Relaxed crystal structures

LiY15In15AsO48 (P1), relaxed in HSE06:
{"group": "P1", "cell": {"a": 11.51, "b": 11.373, "c": 10.939, "alpha": 60.97, "beta": 89.85, "gamma": 59.13}, "sites": [["As", "1a", 0.0031, -0.0084, 0.0058], ["Y", "1a", 0.6564, 0.2564, 0.8851], ["In", "1a", 0.0003, 0.0098, 0.4929], ["In", "1a", -0.0016, 0.4872, 0.0044], ["In", "1a", 0.4987, 0.0022, 0.0056], ["In", "1a", 0.5066, 0.4991, 0.0007], ["In", "1a", 0.5028, -0.0098, 0.5005], ["In", "1a", -0.0023, 0.503, 0.4995], ["In", "1a", 0.4992, 0.496, 0.4986], ["In", "1a", 0.2399, 0.0037, 0.2498], ["In", "1a", 0.7555, 0.0023, 0.7548], ["In", "1a", 0.2465, 0.0004, 0.7437], ["In", "1a", 0.7478, -0.008, 0.253], ["In", "1a", 0.2542, 0.4945, 0.2533], ["In", "1a", 0.7632, 0.4886, 0.7682], ["In", "1a", 0.2424, 0.5047, 0.7466], ["In", "1a", 0.7525, 0.4931, 0.2412], ["Y", "1a", 0.4005, 0.2595, 0.1069], ["Y", "1a", 0.5843, 0.7698, 0.8781], ["Li", "1a", 0.8547, 0.2328, 0.1352], ["Y", "1a", 0.1011, 0.7333, 0.8941], ["Y", "1a", 0.4098, 0.2432, 0.6209], ["Y", "1a", 0.6001, 0.7278, 0.3968], ["Y", "1a", 0.9001, 0.2603, 0.6114], ["Y", "1a", 0.0856, 0.7611, 0.3815], ["Y", "1a", 0.1493, 0.2645, 0.3742], ["Y", "1a", 0.8448, 0.7562, 0.6242], ["Y", "1a", 0.6637, 0.2352, 0.3924], ["Y", "1a", 0.3519, 0.7305, 0.6205], ["Y", "1a", 0.1604, 0.2289, 0.887], ["Y", "1a", 0.8481, 0.7361, 0.1204], ["Y", "1a", 0.3367, 0.7615, 0.1067], ["O", "1a", 0.0966, 0.2463, 0.1969], ["O", "1a", 0.9075, 0.7546, 0.8151], ["O", "1a", 0.5921, 0.246, 0.1952], ["O", "1a", 0.4043, 0.7545, 0.8009], ["O", "1a", 0.0932, 0.2482, 0.6892], ["O", "1a", 0.9078, 0.7495, 0.3028], ["O", "1a", 0.595, 0.2466, 0.6985], ["O", "1a", 0.4046, 0.7491, 0.304], ["O", "1a", 0.3474, 0.2414, 0.3072], ["O", "1a", 0.6654, 0.7388, 0.7042], ["O", "1a", 0.8336, 0.2509, 0.3021], ["O", "1a", 0.1555, 0.7576, 0.6933], ["O", "1a", 0.3328, 0.256, 0.8042], ["O", "1a", 0.6541, 0.7559, 0.194], ["O", "1a", 0.8741, 0.2034, 0.8377], ["O", "1a", 0.1406, 0.77, 0.176], ["O", "1a", 0.1248, 0.0385, 0.0497], ["O", "1a", 0.9016, 0.9226, 0.9594], ["O", "1a", 0.6059, 0.0896, 0.0555], ["O", "1a", 0.3694, 0.9433, 0.935], ["O", "1a", 0.1018, 0.0974, 0.55], ["O", "1a", 0.88, 0.9357, 0.4349], ["O", "1a", 0.6339, 0.0504, 0.5644], ["O", "1a", 0.3973, 0.9034, 0.4479], ["O", "1a", 0.8981, 0.0423, 0.1182], ["O", "1a", 0.1173, 0.9297, 0.8947], ["O", "1a", 0.3462, 0.0921, 0.1056], ["O", "1a", 0.6284, 0.9409, 0.8789], ["O", "1a", 0.8631, 0.0815, 0.6155], ["O", "1a", 0.1496, 0.9078, 0.3994], ["O", "1a", 0.3831, 0.0575, 0.6322], ["O", "1a", 0.6513, 0.8953, 0.3995], ["O", "1a", 0.1943, 0.4184, 0.4456], ["O", "1a", 0.8145, 0.5281, 0.5688], ["O", "1a", 0.6867, 0.434, 0.4343], ["O", "1a", 0.3078, 0.5683, 0.5553], ["O", "1a", 0.1879, 0.4602, 0.9421], ["O", "1a", 0.8029, 0.5954, 0.0463], ["O", "1a", 0.6995, 0.4008, 0.9499], ["O", "1a", 0.3159, 0.5766, 0.0642], ["O", "1a", 0.4445, 0.4118, 0.39], ["O", "1a", 0.574, 0.5418, 0.6393], ["O", "1a", 0.9346, 0.4508, 0.3576], ["O", "1a", 0.0516, 0.5947, 0.6003], ["O", "1a", 0.4361, 0.4403, 0.8707], ["O", "1a", 0.5545, 0.5956, 0.0991], ["O", "1a", 0.9561, 0.4507, 0.8435], ["O", "1a", 0.0652, 0.5593, 0.129]]}
